Relaxed point defects in TeInGaO6 (P321)

Each is one defect in a periodic cell, named by the atoms that it adds and removes. Nearby atoms may have rearranged, and its site needn't be the most stable one. Unless it was free, the lattice is the bulk crystal's, which may come from another functional.

One O vacancy (Ga9In9O53Te9, charge +2), loosely relaxed in r2SCAN:
80
Lattice="8.6647 0 -4.7122 -4.3324 7.5039 -4.7122 4.3324 7.5039 4.7122" pbc="T T T"
Ga 5.627 9.547 -7.151
Ga 1.771 7.504 -7.1
Ga 5.652 5.255 -7.018
O 4.328 4.108 -6.062
O 1.408 9.178 -6.072
O 7.177 4.427 -5.955
O 0.299 6.559 -6.04
O 7.197 9.304 -6.022
O 2.996 6.694 -5.822
O 5.724 6.802 -5.816
O 4.338 9.153 -5.779
In -1.096 7.448 -4.757
In 7.501 7.595 -4.76
In 7.063 2.732 -4.713
In 2.706 4.757 -4.728
Te 4.321 7.521 -4.714
In 2.7 10.254 -4.712
In 7.279 12.267 -4.536
O 4.246 5.926 -3.656
O -2.871 8.219 -3.706
O 7.395 0.856 -3.612
O 5.712 8.241 -3.612
O 2.964 8.352 -3.641
O 8.695 13.477 -3.586
O 7.175 10.51 -3.455
O 4.391 10.905 -3.474
O 2.846 3.074 -3.439
O 5.601 3.53 -3.422
O -1.403 5.783 -3.354
O 1.383 5.84 -3.361
O 7.148 5.847 -3.445
O 0.207 8.436 -3.407
O 8.914 8.358 -3.383
O 1.201 11.038 -3.448
O 5.764 13.303 -3.419
O 8.753 3.402 -3.182
Ga 1.306 2.246 -2.372
Te 4.345 2.489 -2.405
Te 8.506 5.129 -2.435
Ga 5.507 5.295 -2.359
Ga 5.612 9.722 -2.359
Te -0.024 10.032 -2.386
Te 8.673 9.974 -2.366
Te 4.343 12.488 -2.374
Ga 1.297 12.781 -2.387
Te 0.007 5.004 -2.31
Ga 1.733 7.521 -2.344
Ga 10.461 7.504 -2.339
O 2.945 1.688 -1.358
O 1.232 3.98 -1.251
O 4.356 4.099 -1.335
O 7.182 4.468 -1.273
O 1.347 9.206 -1.325
O 7.255 9.188 -1.339
O 10.065 9.155 -1.325
O 5.577 11.471 -1.326
O -0.019 11.656 -1.344
O 2.842 11.921 -1.33
O 8.948 6.508 -1.228
O 0.255 6.586 -1.247
O -0.042 1.591 -1.089
O 2.974 6.67 -1.087
O 5.715 6.747 -1.09
O 4.264 9.089 -1.096
O 1.408 14.245 -1.116
O 11.647 6.635 -1.047
In 2.763 4.735 -0.023
Te 4.318 7.511 -0.006
In 7.493 7.52 0.024
In 2.747 10.281 0.003
O 4.263 5.93 1.085
O 2.975 8.339 1.085
O 5.713 8.257 1.079
O 8.96 8.421 1.247
O 7.266 5.798 1.312
O 4.355 10.898 1.348
O 1.222 11.007 1.283
O 2.764 3.122 1.351
O 1.413 5.76 1.424
Te 4.366 7.504 4.677

One O vacancy (Ga9In9O53Te9, charge +1, atomic moments summing to 0.7 μB), loosely relaxed in r2SCAN:
80
Lattice="8.6647 0 -4.7122 -4.3324 7.5039 -4.7122 4.3324 7.5039 4.7122" pbc="T T T"
Ga 5.603 9.547 -7.168
Ga 5.647 5.269 -7.051
Ga 1.761 7.508 -7.092
O 4.332 4.135 -6.075
O 1.394 9.174 -6.06
O 7.172 4.438 -5.976
O 0.293 6.562 -6.025
O 7.192 9.242 -6.03
O 2.999 6.696 -5.809
O 5.735 6.782 -5.805
O 4.336 9.139 -5.768
In -1.111 7.459 -4.759
In 7.091 2.758 -4.696
In 2.727 4.756 -4.72
Te 4.337 7.513 -4.703
In 7.517 7.499 -4.692
In 2.689 10.245 -4.699
In 7.191 12.274 -4.601
O -2.89 8.182 -3.695
O 7.368 0.829 -3.625
O 4.288 5.919 -3.643
O 5.729 8.234 -3.604
O 2.975 8.344 -3.63
O 8.658 13.452 -3.613
O 7.165 10.548 -3.458
O 4.385 10.908 -3.459
O 2.838 3.073 -3.439
O 5.59 3.521 -3.424
O -1.396 5.789 -3.372
O 1.392 5.835 -3.366
O 0.215 8.431 -3.418
O 8.926 8.423 -3.427
O 1.188 11.021 -3.429
O 5.74 13.317 -3.414
O 8.72 3.325 -3.263
O 7.278 5.768 -3.346
Ga 1.3 2.245 -2.369
Te 4.337 2.503 -2.394
Ga 10.422 7.519 -2.361
Ga 5.621 9.735 -2.363
Te -0.043 10.01 -2.371
Te 8.676 10.007 -2.383
Te 4.335 12.495 -2.364
Ga 1.287 12.767 -2.39
Te 0.007 5.004 -2.318
Te 8.653 5.029 -2.27
Ga 5.605 5.272 -2.349
Ga 1.733 7.518 -2.347
O 2.933 1.693 -1.351
O 1.232 3.98 -1.263
O 4.339 4.112 -1.338
O 0.256 6.588 -1.267
O 8.921 6.656 -1.259
O 1.355 9.201 -1.333
O 7.259 9.229 -1.346
O 10.083 9.206 -1.349
O 5.576 11.488 -1.317
O -0.037 11.641 -1.34
O 2.835 11.916 -1.325
O 7.125 4.442 -1.227
O -0.04 1.578 -1.093
O 11.638 6.639 -1.078
O 2.975 6.681 -1.092
O 5.721 6.767 -1.095
O 4.273 9.098 -1.1
O 1.398 14.232 -1.119
In 2.74 4.753 -0.004
Te 4.324 7.513 -0.014
In 7.496 7.537 0.012
In 2.743 10.27 0.003
O 4.281 5.929 1.071
O 2.985 8.345 1.081
O 5.716 8.265 1.075
O 7.261 5.807 1.329
O 8.944 8.431 1.266
O 4.353 10.898 1.341
O 1.229 11.033 1.266
O 2.758 3.111 1.353
O 1.419 5.822 1.373
Te 4.345 7.489 4.668

One Ga vacancy (Ga8In9O54Te9, charge -3), loosely relaxed in r2SCAN:
80
Lattice="8.6647 0 -4.7122 -4.3324 7.5039 -4.7122 4.3324 7.5039 4.7122" pbc="T T T"
Ga 1.765 7.495 -7.082
Ga 5.667 9.773 -7.084
Ga 5.63 5.256 -7.034
O 1.41 9.179 -6.114
O 7.243 9.212 -6.068
O 4.308 4.119 -6.04
O 7.151 4.399 -6.017
O 0.254 6.61 -6.045
O 5.55 11.509 -5.962
O 4.326 9.096 -5.876
O 3.002 6.675 -5.834
O 5.713 6.755 -5.797
In 7.543 7.505 -4.766
In 7.092 2.77 -4.726
In 2.705 4.801 -4.675
Te -4.313 7.506 -4.71
In -1.1 7.492 -4.665
Te 4.326 7.542 -4.712
In 2.725 10.212 -4.702
In 7.104 12.243 -4.736
O 4.314 5.919 -3.657
O 3.069 8.413 -3.69
O 7.321 0.838 -3.642
O -2.934 8.281 -3.646
O 5.78 8.26 -3.649
O 0.231 8.547 -3.553
O 8.621 13.434 -3.62
O 2.842 3.05 -3.471
O 1.244 5.728 -3.548
O 8.683 3.414 -3.376
O 5.574 3.509 -3.449
O 8.888 8.406 -3.381
O 7.159 10.579 -3.437
O 4.356 10.905 -3.381
O 1.286 11.042 -3.41
O 5.752 13.316 -3.382
O -1.456 5.815 -3.342
O 7.245 5.807 -3.339
Ga 1.27 2.247 -2.389
Te 4.329 2.484 -2.412
Ga 5.595 5.276 -2.353
Ga 10.405 7.514 -2.352
Ga 5.597 9.717 -2.37
Te 0.058 9.962 -2.377
Te 8.645 10.011 -2.379
Te 0.032 5.046 -2.34
Te 8.647 5.012 -2.3
Te 4.349 12.507 -2.329
Ga 1.303 12.754 -2.34
O 2.924 1.665 -1.392
O 4.353 4.08 -1.352
O -0.011 11.662 -1.367
O 1.267 3.956 -1.313
O 7.153 4.406 -1.272
O 7.24 9.214 -1.338
O 10.048 9.196 -1.333
O 5.59 11.486 -1.304
O 2.864 11.961 -1.261
O 0.221 6.459 -1.161
O 8.906 6.588 -1.242
O 1.29 9.291 -1.179
O -0.043 1.575 -1.085
O 5.75 6.74 -1.079
O 11.645 6.692 -1.068
O 4.307 9.082 -1.064
O 1.416 14.253 -1.065
O 3.043 6.565 -1.025
In 2.725 4.762 0.004
Te 4.292 7.461 -0.015
In 7.476 7.513 0.009
In 2.72 10.236 -0.011
O 5.701 8.243 1.08
O 2.979 8.325 1.112
O 4.323 5.923 1.15
O 8.931 8.419 1.235
O 2.837 3.131 1.318
O 7.276 5.801 1.342
O 1.21 11.027 1.294
O 1.392 5.825 1.401
O 4.271 10.843 1.378

One Ga vacancy (Ga8In9O54Te9, charge -2, atomic moments summing to 0.9 μB), loosely relaxed in r2SCAN:
80
Lattice="8.6647 0 -4.7122 -4.3324 7.5039 -4.7122 4.3324 7.5039 4.7122" pbc="T T T"
Ga 1.761 7.499 -7.08
Ga 5.653 9.762 -7.084
Ga 5.626 5.263 -7.043
O 1.407 9.184 -6.103
O 7.245 9.204 -6.073
O 4.321 4.122 -6.045
O 7.162 4.412 -6.006
O 0.257 6.606 -6.033
O 5.558 11.502 -5.973
O 4.318 9.094 -5.861
O 2.996 6.677 -5.823
O 5.718 6.754 -5.792
In 7.534 7.512 -4.75
In 7.087 2.763 -4.719
In 2.719 4.789 -4.681
Te -4.317 7.505 -4.712
In -1.112 7.487 -4.677
Te 4.325 7.536 -4.713
In 2.727 10.228 -4.708
In 7.09 12.248 -4.726
O 3.039 8.4 -3.682
O 7.323 0.836 -3.637
O 4.306 5.923 -3.65
O -2.932 8.275 -3.645
O 5.759 8.265 -3.64
O 8.62 13.433 -3.621
O 2.839 3.05 -3.464
O 1.259 5.742 -3.526
O 0.238 8.546 -3.548
O 8.686 3.409 -3.379
O 5.572 3.513 -3.449
O 8.897 8.41 -3.393
O 7.164 10.576 -3.437
O 4.353 10.9 -3.376
O 1.283 11.039 -3.403
O 5.745 13.319 -3.378
O -1.443 5.817 -3.339
O 7.251 5.809 -3.349
Ga 1.277 2.238 -2.381
Te 4.329 2.488 -2.408
Ga 5.603 5.27 -2.362
Ga 5.608 9.728 -2.36
Te 0.045 9.979 -2.375
Te 8.654 10.011 -2.381
Te 0.028 5.024 -2.342
Te 8.654 5.01 -2.308
Ga 10.406 7.51 -2.35
Te 4.346 12.507 -2.327
Ga 1.302 12.762 -2.345
O 2.926 1.669 -1.38
O 4.348 4.091 -1.351
O -0.013 11.656 -1.362
O 1.268 3.956 -1.315
O 7.155 4.415 -1.28
O 8.91 6.586 -1.25
O 7.248 9.213 -1.339
O 10.055 9.195 -1.337
O 5.589 11.491 -1.296
O 2.859 11.962 -1.26
O 0.234 6.455 -1.16
O 1.29 9.27 -1.194
O -0.044 1.575 -1.087
O 5.734 6.74 -1.086
O 11.646 6.687 -1.073
O 4.303 9.083 -1.068
O 1.411 14.253 -1.07
O 3.016 6.591 -1.034
In 2.723 4.758 0.002
Te 4.301 7.472 -0.01
In 7.485 7.511 0.006
In 2.724 10.24 -0.015
O 4.315 5.918 1.131
O 5.707 8.242 1.08
O 2.975 8.324 1.101
O 8.931 8.42 1.243
O 2.842 3.111 1.304
O 7.273 5.8 1.341
O 1.224 11.027 1.293
O 1.398 5.823 1.391
O 4.28 10.845 1.372

One Te vacancy (Ga9In9O54Te8, charge -6), loosely relaxed in r2SCAN:
80
Lattice="8.6647 0 -4.7122 -4.3324 7.5039 -4.7122 4.3324 7.5039 4.7122" pbc="T T T"
Ga 5.581 5.223 -7.086
Ga 1.731 7.566 -7.08
Ga 5.686 9.723 -7.087
O 4.314 4.035 -6.03
O 7.35 9.224 -6.03
O 1.332 9.257 -6.024
O 7.162 4.362 -5.919
O 0.199 6.625 -5.918
O 5.641 11.526 -5.919
O 2.972 6.667 -5.77
O 5.74 6.743 -5.772
O 4.293 9.103 -5.769
In 2.698 4.74 -4.743
Te 4.335 7.504 -4.723
In 7.547 7.473 -4.743
In 2.757 10.301 -4.744
In 7.229 2.573 -4.551
In -1.375 7.46 -4.55
In 7.147 12.473 -4.548
O 7.104 0.776 -3.626
O 4.32 5.92 -3.643
O 2.972 8.308 -3.642
O 5.714 8.281 -3.642
O -2.879 8.477 -3.65
O 8.783 13.262 -3.646
O 2.906 3.118 -3.506
O 8.851 8.457 -3.499
O 1.25 10.935 -3.505
O 5.625 3.52 -3.418
O 0.24 8.377 -3.419
O 7.137 10.611 -3.421
O 8.716 3.404 -3.283
O -1.408 5.762 -3.281
O 1.408 5.757 -3.337
O 7.311 5.844 -3.339
O 4.285 10.911 -3.338
O 5.695 13.349 -3.281
Te 4.295 2.554 -2.41
Ga 5.703 5.236 -2.408
Ga 1.686 7.452 -2.406
Ga 5.612 9.822 -2.407
Te 8.638 9.947 -2.41
Te 0.068 10.012 -2.411
Te -0.01 4.857 -2.304
Te 8.799 5.066 -2.306
Te 4.212 12.59 -2.306
Ga 11.137 7.887 -1.952
Ga 1.253 1.394 -1.928
Ga 0.573 13.224 -1.928
O 4.348 4.184 -1.374
O 1.451 9.152 -1.372
O 7.2 9.178 -1.373
O 7.226 4.47 -1.306
O 0.26 6.52 -1.305
O 9.025 6.607 -1.251
O 5.519 11.525 -1.309
O 2.949 1.828 -1.245
O 1.208 3.895 -1.245
O 2.998 6.658 -1.186
O 5.737 6.766 -1.182
O 4.274 9.085 -1.182
O 9.936 9.147 -1.24
O 0.107 11.54 -1.242
O 2.772 12.013 -1.247
In 2.695 4.736 -0.052
Te 4.336 7.503 -0.118
In 7.551 7.47 -0.051
In 2.757 10.308 -0.051
O 4.321 5.916 0.945
O 2.96 8.306 0.936
O 5.713 8.288 0.945
O 1.358 5.772 1.197
O 7.33 5.791 1.192
O 4.32 10.954 1.195
O 2.921 3.216 1.361
O 8.755 8.424 1.36
O 1.326 10.871 1.361
O 3.166 6.318 3.296
O 5.948 7.09 3.292
O 3.873 9.099 3.285

One Te vacancy (Ga9In9O54Te8, charge -5, atomic moments summing to 0.9 μB), loosely relaxed in r2SCAN:
80
Lattice="8.6647 0 -4.7122 -4.3324 7.5039 -4.7122 4.3324 7.5039 4.7122" pbc="T T T"
Ga 5.584 5.227 -7.062
Ga 1.73 7.53 -7.013
Ga 5.654 9.78 -7.002
O 4.326 4.034 -6.018
O 1.352 9.237 -6.016
O 7.318 9.21 -6.038
O 7.158 4.387 -5.935
O 0.202 6.621 -5.922
O 5.642 11.535 -5.916
O 2.98 6.659 -5.755
O 5.739 6.76 -5.77
O 4.277 9.098 -5.757
In 2.709 4.718 -4.732
Te 4.338 7.5 -4.698
In 7.553 7.472 -4.732
In 2.752 10.309 -4.726
In 7.238 2.632 -4.601
In -1.388 7.435 -4.582
In 7.181 12.478 -4.537
O 7.153 0.803 -3.579
O 4.328 5.907 -3.636
O 2.961 8.307 -3.636
O 5.717 8.287 -3.633
O -2.952 8.53 -3.647
O 8.781 13.316 -3.604
O 2.923 3.078 -3.506
O 8.868 8.463 -3.499
O 1.211 10.929 -3.52
O 5.649 3.502 -3.411
O 0.193 8.359 -3.426
O 7.147 10.616 -3.416
O 8.701 3.405 -3.273
O -1.415 5.78 -3.286
O 1.411 5.755 -3.349
O 7.311 5.842 -3.339
O 4.29 10.912 -3.342
O 5.711 13.358 -3.277
Te 4.317 2.537 -2.406
Ga 5.708 5.23 -2.396
Ga 1.68 7.447 -2.407
Ga 5.621 9.825 -2.397
Te 0.042 9.998 -2.421
Te 8.648 9.952 -2.407
Te -0.006 4.869 -2.321
Te 8.793 5.078 -2.305
Te 4.218 12.582 -2.313
Ga 1.249 1.422 -1.977
Ga 11.134 7.876 -1.982
Ga 0.577 13.221 -1.955
O 4.352 4.165 -1.374
O 1.43 9.148 -1.387
O 7.214 9.179 -1.37
O 2.956 1.788 -1.259
O 1.201 3.888 -1.257
O 7.229 4.475 -1.295
O 0.263 6.519 -1.307
O 9.034 6.615 -1.251
O 0.076 11.537 -1.268
O 5.521 11.525 -1.305
O 2.765 12.018 -1.258
O 2.995 6.65 -1.193
O 5.742 6.764 -1.186
O 4.27 9.087 -1.189
O 9.963 9.152 -1.238
In 2.688 4.727 -0.056
Te 4.335 7.498 -0.137
In 2.746 10.309 -0.061
In 7.561 7.475 -0.048
O 4.311 5.912 0.936
O 2.969 8.311 0.926
O 5.718 8.279 0.932
O 1.364 5.765 1.2
O 7.332 5.803 1.198
O 4.311 10.954 1.191
O 2.869 3.141 1.325
O 8.852 8.418 1.335
O 1.321 10.886 1.354
O 3.174 6.326 3.307
O 5.921 7.105 3.297
O 3.879 9.092 3.294

One In vacancy (Ga9In8O54Te9, charge -3), loosely relaxed in r2SCAN:
80
Lattice="8.6647 0 -4.7122 -4.3324 7.5039 -4.7122 4.3324 7.5039 4.7122" pbc="T T T"
Ga 5.651 5.264 -7.085
Ga 1.728 7.487 -7.08
Ga 5.628 9.727 -7.097
O 4.334 4.113 -6.066
O 1.446 9.222 -6.108
O 0.329 6.585 -6.028
O 7.248 9.234 -6.035
O 5.562 11.499 -5.982
O 7.162 4.388 -5.939
O 3.016 6.678 -5.802
O 5.736 6.738 -5.766
O 4.299 9.109 -5.764
In 7.071 2.696 -4.678
In 2.719 4.773 -4.718
Te -4.209 7.497 -4.708
Te 4.341 7.513 -4.71
In 7.52 7.522 -4.737
In 2.724 10.261 -4.689
In 7.104 12.27 -4.739
O 7.319 0.785 -3.645
O 4.293 5.93 -3.626
O 3.005 8.334 -3.616
O 5.735 8.261 -3.62
O 8.642 13.396 -3.63
O 2.846 3.089 -3.484
O -2.982 8.257 -3.541
O 8.663 3.402 -3.358
O 5.558 3.515 -3.434
O -1.432 5.715 -3.351
O 7.262 5.821 -3.356
O 0.297 8.446 -3.427
O 8.915 8.403 -3.418
O 7.169 10.571 -3.442
O 4.337 10.908 -3.359
O 1.232 11.053 -3.445
O 5.74 13.294 -3.427
O 1.417 5.797 -3.328
Te 4.305 2.487 -2.368
Ga 5.624 5.25 -2.37
Ga 1.675 7.527 -2.389
Ga 5.612 9.768 -2.369
Te -0.002 9.973 -2.426
Te 8.657 9.996 -2.388
Ga 1.32 2.237 -2.322
Te -0.041 5.002 -2.341
Te 8.664 5.008 -2.314
Ga 10.442 7.497 -2.324
Te 4.335 12.559 -2.301
Ga 1.28 12.783 -2.332
O 2.912 1.775 -1.356
O 4.348 4.147 -1.354
O 7.248 9.19 -1.357
O 0.011 11.594 -1.353
O 1.217 4.009 -1.277
O 7.163 4.438 -1.277
O 0.25 6.569 -1.256
O 8.91 6.592 -1.271
O 1.399 9.209 -1.301
O 10.047 9.177 -1.341
O 5.582 11.474 -1.287
O 2.832 11.914 -1.309
O 1.35 14.25 -1.169
O -0.038 1.59 -1.079
O 2.96 6.692 -1.1
O 11.659 6.689 -1.069
O 5.716 6.75 -1.099
O 4.284 9.085 -1.098
In 2.729 4.741 -0.028
Te 4.316 7.502 -0.016
In 7.498 7.5 0.028
In 2.755 10.285 -0.003
O 4.267 5.918 1.053
O 2.975 8.334 1.08
O 5.709 8.269 1.053
O 8.929 8.442 1.242
O 2.814 3.125 1.309
O 7.246 5.785 1.316
O 1.237 10.982 1.283
O 1.397 5.826 1.359
O 4.357 10.856 1.353

One In vacancy (Ga9In8O54Te9, charge -2, atomic moments summing to 0.9 μB), loosely relaxed in r2SCAN:
80
Lattice="8.6647 0 -4.7122 -4.3324 7.5039 -4.7122 4.3324 7.5039 4.7122" pbc="T T T"
Ga 5.654 5.26 -7.084
Ga 1.721 7.492 -7.063
Ga 5.629 9.747 -7.081
O 4.337 4.118 -6.071
O 1.441 9.214 -6.092
O 0.297 6.586 -6.009
O 7.251 9.223 -6.042
O 5.566 11.503 -5.977
O 7.164 4.4 -5.946
O 3 6.676 -5.799
O 5.727 6.741 -5.775
O 4.297 9.103 -5.774
In 7.071 2.72 -4.685
In 2.734 4.761 -4.711
Te -4.227 7.499 -4.711
Te 4.336 7.51 -4.71
In 7.516 7.51 -4.733
In 2.739 10.265 -4.703
In 7.1 12.262 -4.726
O 7.326 0.787 -3.64
O 4.293 5.93 -3.625
O 2.99 8.336 -3.624
O 5.729 8.261 -3.623
O 8.647 13.403 -3.642
O 2.851 3.079 -3.48
O -2.989 8.248 -3.529
O 1.23 11.03 -3.456
O 8.664 3.4 -3.353
O 5.562 3.51 -3.426
O -1.434 5.72 -3.36
O 7.263 5.818 -3.356
O 0.277 8.431 -3.434
O 8.913 8.407 -3.423
O 7.165 10.569 -3.441
O 4.339 10.902 -3.362
O 5.741 13.302 -3.405
O 1.417 5.802 -3.342
Te 4.307 2.487 -2.36
Te -0.038 5.006 -2.351
Ga 5.624 5.253 -2.366
Ga 1.695 7.513 -2.38
Ga 5.614 9.762 -2.365
Te -0.007 9.983 -2.417
Te 8.658 9.998 -2.389
Ga 1.286 12.764 -2.352
Ga 1.322 2.243 -2.329
Te 8.667 5.014 -2.313
Ga 10.432 7.508 -2.342
Te 4.331 12.539 -2.308
O 2.91 1.767 -1.353
O 7.25 9.197 -1.354
O 0.009 11.604 -1.357
O 1.217 4.012 -1.282
O 4.35 4.144 -1.348
O 7.168 4.447 -1.273
O 0.249 6.58 -1.272
O 8.923 6.596 -1.269
O 1.398 9.205 -1.32
O 10.052 9.182 -1.342
O 5.578 11.485 -1.281
O 2.824 11.912 -1.313
O 1.348 14.259 -1.182
O -0.03 1.591 -1.067
O 2.968 6.688 -1.094
O 11.665 6.697 -1.072
O 5.721 6.751 -1.095
O 4.285 9.086 -1.096
In 2.728 4.74 -0.028
Te 4.324 7.503 -0.012
In 7.502 7.509 0.021
In 2.753 10.279 -0.001
O 4.272 5.916 1.061
O 2.98 8.334 1.081
O 5.714 8.264 1.063
O 2.812 3.113 1.306
O 7.252 5.791 1.321
O 8.935 8.429 1.259
O 4.357 10.856 1.349
O 1.233 10.987 1.275
O 1.4 5.827 1.357

One interstitial O atom (Ga9In9O55Te9, charge -2), loosely relaxed in r2SCAN:
82
Lattice="8.6647 0 -4.7122 -4.3324 7.5039 -4.7122 4.3324 7.5039 4.7122" pbc="T T T"
Ga 1.779 7.523 -7.112
Ga 5.542 9.69 -7.103
Ga 5.597 5.26 -7.028
O 4.359 4.091 -6.072
O 0.372 6.761 -6.134
O 7.181 9.159 -6.092
O 1.466 9.269 -6.096
O 5.571 11.484 -6.048
O 7.167 4.395 -5.915
O 3.002 6.673 -5.794
O 5.691 6.747 -5.756
O 4.252 9.104 -5.775
In -1.126 7.266 -4.778
In 7.049 2.703 -4.698
In 2.738 4.75 -4.696
Te 4.303 7.532 -4.698
In 7.505 7.498 -4.741
In 6.98 12.239 -4.691
In 2.759 10.368 -4.49
O 0.813 10.967 -3.791
O -2.942 8.183 -3.671
O 8.608 13.379 -3.651
O 7.357 0.807 -3.648
O 4.256 5.948 -3.612
O 5.723 8.252 -3.623
O 2.953 8.356 -3.605
O 4.667 10.989 -3.558
O 5.56 3.559 -3.457
O 8.946 8.387 -3.46
O 7.268 10.521 -3.515
O 2.835 3.059 -3.439
O 8.6 3.372 -3.354
O 7.244 5.817 -3.354
O 0.174 8.327 -3.449
O 5.723 13.345 -3.378
O 1.357 5.808 -3.347
O -1.452 5.943 -3.084
Te -0.11 9.952 -2.475
Ga 1.263 12.666 -2.492
Te 4.356 2.504 -2.384
Ga 5.612 5.283 -2.361
Ga 10.44 7.488 -2.419
Ga 5.688 9.786 -2.413
Te 8.728 9.989 -2.436
Ga 1.314 2.232 -2.341
Te -0.015 4.966 -2.27
Te 8.642 4.998 -2.315
Ga 1.689 7.5 -2.345
O 2.65 11.23 -2.285
Te 4.295 12.496 -2.247
O 2.955 1.661 -1.361
O 4.278 4.179 -1.431
O 1.277 9.169 -1.375
O 7.308 9.198 -1.395
O 10.096 9.159 -1.383
O -0.048 11.587 -1.432
O 8.922 6.585 -1.291
O 5.697 11.477 -1.347
O 1.261 3.965 -1.246
O 7.152 4.453 -1.24
O 0.309 6.528 -1.19
O 1.36 14.163 -1.151
O -0.036 1.538 -1.104
O 2.985 6.7 -1.114
O 11.624 6.654 -1.107
O 5.719 6.774 -1.087
O 4.31 9.136 -1.138
O 3.432 12.506 -0.511
In 2.763 10.457 -0.21
In 2.775 4.732 0.014
In 7.531 7.528 0.006
Te 4.312 7.565 -0.038
Te 0.014 14.949 -0.046
O 2.965 8.394 1.018
O 4.254 5.973 1.058
O 5.717 8.29 1.05
O 8.979 8.508 1.185
O 2.664 3.011 1.263
O 1.384 5.8 1.334
O 1.312 11.021 1.262
O 7.256 5.905 1.389
O 4.328 10.858 1.411

One interstitial O atom (Ga9In9O55Te9, charge -1, atomic moments summing to 0.9 μB), loosely relaxed in r2SCAN:
82
Lattice="8.6647 0 -4.7122 -4.3324 7.5039 -4.7122 4.3324 7.5039 4.7122" pbc="T T T"
Ga 1.775 7.517 -7.117
Ga 5.579 9.712 -7.114
Ga 5.603 5.269 -7.044
O 4.345 4.101 -6.074
O 0.362 6.72 -6.085
O 1.452 9.244 -6.112
O 7.202 9.172 -6.1
O 5.564 11.479 -6.036
O 7.156 4.408 -5.949
O 3.004 6.672 -5.808
O 5.705 6.749 -5.776
O 4.27 9.091 -5.8
In -1.138 7.379 -4.771
In 7.06 2.72 -4.715
In 2.743 4.75 -4.709
Te 4.317 7.516 -4.711
In 7.512 7.505 -4.746
In 2.763 10.301 -4.655
In 7.016 12.243 -4.718
O 7.345 0.815 -3.651
O -2.94 8.214 -3.677
O 0.988 10.968 -3.698
O 8.611 13.395 -3.654
O 4.266 5.938 -3.622
O 2.964 8.35 -3.624
O 5.722 8.255 -3.634
O 5.565 3.544 -3.466
O 0.213 8.358 -3.454
O 8.935 8.405 -3.458
O 7.223 10.535 -3.502
O 4.502 10.959 -3.488
O 2.83 3.06 -3.447
O 8.63 3.378 -3.373
O 1.364 5.8 -3.366
O 7.254 5.816 -3.371
O 5.717 13.332 -3.389
O -1.429 5.949 -3.144
Te -0.071 9.965 -2.456
Ga 1.228 12.73 -2.456
Ga 1.306 2.227 -2.353
Te 4.348 2.509 -2.405
Ga 5.62 5.277 -2.374
Ga 1.707 7.492 -2.361
Ga 10.422 7.495 -2.398
Ga 5.662 9.768 -2.409
Te 8.692 9.993 -2.422
Te -0.012 4.983 -2.281
Te 8.654 5.001 -2.334
Te 4.322 12.517 -2.267
O 2.565 11.341 -2.005
O 2.951 1.667 -1.372
O 4.303 4.155 -1.41
O 1.299 9.153 -1.359
O 7.284 9.193 -1.383
O 10.081 9.172 -1.38
O 5.675 11.479 -1.355
O -0.063 11.604 -1.432
O 1.249 3.965 -1.261
O 7.156 4.456 -1.271
O 8.923 6.583 -1.294
O 0.31 6.535 -1.206
O -0.042 1.548 -1.109
O 2.991 6.689 -1.12
O 11.634 6.659 -1.109
O 5.728 6.759 -1.093
O 4.302 9.122 -1.127
O 1.371 14.19 -1.134
O 3.399 12.443 -0.526
In 2.747 10.33 -0.08
In 2.754 4.742 -0.007
Te 4.325 7.541 -0.043
In 7.526 7.51 -0.001
Te 0.006 14.969 -0.038
O 4.252 5.957 1.05
O 2.97 8.363 1.029
O 5.718 8.27 1.054
O 2.741 3.029 1.238
O 8.962 8.477 1.206
O 1.394 5.808 1.334
O 1.272 11.03 1.267
O 7.253 5.872 1.406
O 4.324 10.859 1.403

One interstitial Ga atom (Ga10In9O54Te9, charge +3), loosely relaxed in r2SCAN:
82
Lattice="8.6647 0 -4.7122 -4.3324 7.5039 -4.7122 4.3324 7.5039 4.7122" pbc="T T T"
Ga 5.6 9.713 -7.376
Ga 5.628 5.27 -7.076
Ga 1.744 7.503 -7.125
O 4.278 4.126 -6.097
O 1.375 9.141 -6.074
O 7.141 4.447 -5.993
O 0.283 6.551 -6.025
O 7.121 9.23 -5.973
O 5.644 11.499 -5.905
O 2.979 6.667 -5.826
O 5.71 6.753 -5.754
O 4.38 9.147 -5.752
In -1.101 7.458 -4.752
In 7.02 2.762 -4.727
In 2.711 4.73 -4.69
In 7.54 7.35 -4.704
Te 4.274 7.439 -4.7
Ga 5.758 10.021 -4.689
In 2.566 10.214 -4.702
In 7.201 12.446 -4.705
O -2.878 8.207 -3.683
O 7.374 0.864 -3.617
O 4.264 5.918 -3.591
O 2.952 8.324 -3.641
O 5.698 8.378 -3.641
O 8.657 13.506 -3.615
O 7.111 10.647 -3.496
O 2.816 3.047 -3.446
O 5.557 3.52 -3.417
O -1.415 5.787 -3.383
O 1.371 5.824 -3.385
O 0.195 8.422 -3.37
O 8.844 8.422 -3.439
O 4.403 10.79 -3.424
O 1.193 11.006 -3.388
O 5.733 13.302 -3.387
O 8.654 3.412 -3.347
O 7.219 5.781 -3.299
Ga 1.288 2.234 -2.374
Te 4.312 2.48 -2.403
Ga 10.368 7.505 -2.352
Te 8.643 10.007 -2.403
Te 4.337 12.49 -2.352
Ga 1.297 12.755 -2.355
Te -0.014 4.975 -2.348
Te 8.636 5.006 -2.265
Ga 5.591 5.235 -2.296
Ga 1.713 7.484 -2.325
Te -0.033 10.002 -2.332
Ga 5.555 9.683 -2.01
O 2.923 1.672 -1.359
O 10.023 9.196 -1.365
O 1.228 3.971 -1.299
O 4.346 4.073 -1.312
O 0.261 6.545 -1.281
O 1.33 9.163 -1.292
O 7.246 9.214 -1.335
O 5.546 11.466 -1.27
O 0.006 11.618 -1.312
O 2.851 11.876 -1.332
O 7.176 4.402 -1.216
O 8.918 6.58 -1.239
O -0.034 1.635 -1.075
O 2.951 6.643 -1.064
O 11.658 6.738 -1.106
O 5.683 6.771 -1.085
O 1.4 14.245 -1.115
O 4.156 9.033 -1.035
Te 0.029 0.045 -0.051
In 2.708 4.733 -0.02
In 7.482 7.479 0.031
In 2.686 10.253 0.041
Te 4.278 7.451 0.056
O 4.26 5.869 1.107
O 5.693 8.246 1.073
O 2.936 8.308 1.117
O 8.934 8.415 1.245
O 2.821 3.068 1.297
O 7.261 5.745 1.314
O 4.325 10.869 1.324
O 1.175 11.04 1.256
O 1.361 5.786 1.393
